Relaxed structures: Fm-3m Co2FeGa(110) on P-6m2 WC(10-11)

2 cells of Co2FeGa(110) on 4 of WC(10-11), with [1-10] along [11-2-3]; the film is strained by +1.6% and −4.1% in the plane and +1.4% along its normal. The learned potential PET-MAD placed the film on the substrate, for up to three pairs of terminations. DFT then relaxed up to 6 Å on each side of the interface, with the rest of the substrate held and the rest of the film rigid, and the same atoms of each slab alone.

The interface (28 C, 24 Co, 12 Fe, 12 Ga and 28 W atoms), relaxed in r2SCAN+rVV10:
104
Lattice="-1.4525 3.7887 0 -10.1672 -3.7887 0 0 0 38.4" pbc="T T F"
C -10.17 -0.844 7.238
C -7.265 -0.844 7.238
C -4.36 -0.844 7.238
C -2.908 2.945 7.238
W -8.713 -2.392 7.524
W -7.26 1.397 7.524
W -4.355 1.397 7.524
W -1.45 1.397 7.524
C -10.168 -2.931 9.08
C -8.715 0.858 9.08
C -5.81 0.858 9.08
C -2.905 0.858 9.08
W -10.168 -0.765 9.373
W -7.263 -0.765 9.373
W -4.358 -0.765 9.373
W -2.906 3.023 9.373
C -8.716 -1.276 10.976
C -5.811 -1.276 10.976
C -4.359 2.513 10.976
C -1.454 2.513 10.976
W -10.167 -2.887 11.28
W -8.715 0.901 11.28
W -5.81 0.901 11.28
W -2.905 0.901 11.28
C -10.167 0.393 12.859
C -7.262 0.393 12.859
C -4.357 0.393 12.859
C -1.452 0.393 12.859
W -8.715 -1.223 13.172
W -5.81 -1.223 13.172
W -4.357 2.566 13.172
W -1.453 2.566 13.172
C -10.165 -1.724 14.739
C -5.812 2.061 14.745
C -2.908 2.064 14.735
C -7.261 -1.729 14.755
W -10.165 0.448 15.047
W -4.36 0.448 15.047
W -1.453 0.451 15.04
W -7.266 0.442 15.056
C -8.716 -0.052 16.628
C -5.807 -0.064 16.625
C -2.903 -0.042 16.606
C -1.456 3.746 16.606
W -10.17 -1.666 16.937
W -5.805 2.101 16.946
W -2.904 2.127 16.928
W -7.263 -1.688 16.967
C -8.743 -2.179 18.459
C -7.239 1.58 18.544
C -4.322 1.643 18.527
C -1.464 1.641 18.506
W -2.934 0.018 18.74
W -5.764 -0.016 18.771
W -0.035 0.023 18.762
W -8.716 -0.013 18.852
Co -3.84 1.925 20.584
Co -6.593 1.025 20.823
Ga -9.387 -2.275 20.905
Fe -1.74 0.545 20.945
Fe -7.01 -1.33 20.971
Ga -4.389 -0.431 20.995
Co -1.231 2.877 20.965
Co -8.972 0.056 21.185
Co -3.111 0.07 22.931
Fe -5.125 1.489 22.875
Ga -2.607 2.413 22.905
Co -8.212 -1.839 23.018
Co -5.674 -0.881 22.956
Co -0.575 0.998 22.992
Fe -10.237 -0.436 23.085
Ga -7.645 0.547 23.056
Ga -9.488 -2.315 25.037
Fe -6.929 -1.361 25.027
Ga -4.386 -0.417 24.998
Co -8.937 0.054 25.038
Fe -1.864 0.523 25.008
Co -6.367 1.005 25.005
Co -3.857 1.946 24.966
Co -1.341 2.888 25.021
Co -8.211 -1.84 27.045
Co -5.67 -0.893 27.045
Fe -10.209 -0.419 27.045
Co -3.128 0.054 27.045
Ga -7.667 0.528 27.045
Co -0.586 1.001 27.045
Fe -5.125 1.475 27.045
Ga -2.583 2.422 27.045
Ga -9.482 -2.314 29.071
Fe -6.941 -1.367 29.071
Ga -4.399 -0.419 29.071
Co -8.938 0.054 29.071
Fe -1.857 0.528 29.071
Co -6.396 1.001 29.071
Co -3.854 1.949 29.071
Co -1.312 2.896 29.071
Co -8.211 -1.84 31.098
Co -5.67 -0.893 31.098
Fe -10.209 -0.419 31.098
Co -3.128 0.054 31.098
Ga -7.667 0.528 31.098
Co -0.586 1.001 31.098
Fe -5.125 1.475 31.098
Ga -2.583 2.422 31.098

The strained slab of Fm-3m Co2FeGa(110) alone (24 Co, 12 Fe and 12 Ga atoms), relaxed in r2SCAN+rVV10:
48
Lattice="-1.4525 3.7887 0 -10.1672 -3.7887 0 0 0 24" pbc="T T F"
Ga -9.005 -2.233 6.788
Ga -3.922 -0.339 6.788
Fe -6.464 -1.286 6.967
Co -10.987 -0.809 6.967
Co -8.476 0.131 6.967
Fe -1.38 0.608 6.967
Co -5.904 1.086 6.967
Co -3.393 2.025 6.967
Co -10.269 -2.704 8.918
Co -7.742 -1.763 8.918
Co -5.186 -0.809 8.918
Co -2.658 0.131 8.918
Fe -9.732 -0.339 8.973
Ga -7.19 0.608 8.981
Fe -4.648 1.555 8.973
Ga -2.106 2.502 8.981
Ga -9.005 -2.234 10.975
Fe -6.463 -1.286 10.978
Co -11 -0.813 10.991
Ga -3.922 -0.339 10.975
Co -8.463 0.134 10.991
Fe -1.38 0.608 10.978
Co -5.916 1.082 10.991
Co -3.379 2.028 10.991
Co -10.276 -2.708 13.013
Co -7.734 -1.76 13.013
Co -5.192 -0.813 13.013
Fe -9.731 -0.34 13.013
Co -2.651 0.134 13.013
Ga -7.19 0.607 13.013
Fe -4.648 1.555 13.013
Ga -2.106 2.502 13.013
Ga -9.005 -2.234 15.04
Fe -6.463 -1.287 15.04
Co -11.002 -0.813 15.04
Ga -3.922 -0.34 15.04
Co -8.46 0.134 15.04
Fe -1.38 0.608 15.04
Co -5.919 1.081 15.04
Co -3.377 2.028 15.04
Co -10.276 -2.708 17.066
Co -7.734 -1.76 17.066
Co -5.192 -0.813 17.066
Fe -9.731 -0.34 17.066
Co -2.651 0.134 17.066
Ga -7.19 0.607 17.066
Fe -4.648 1.555 17.066
Ga -2.106 2.502 17.066
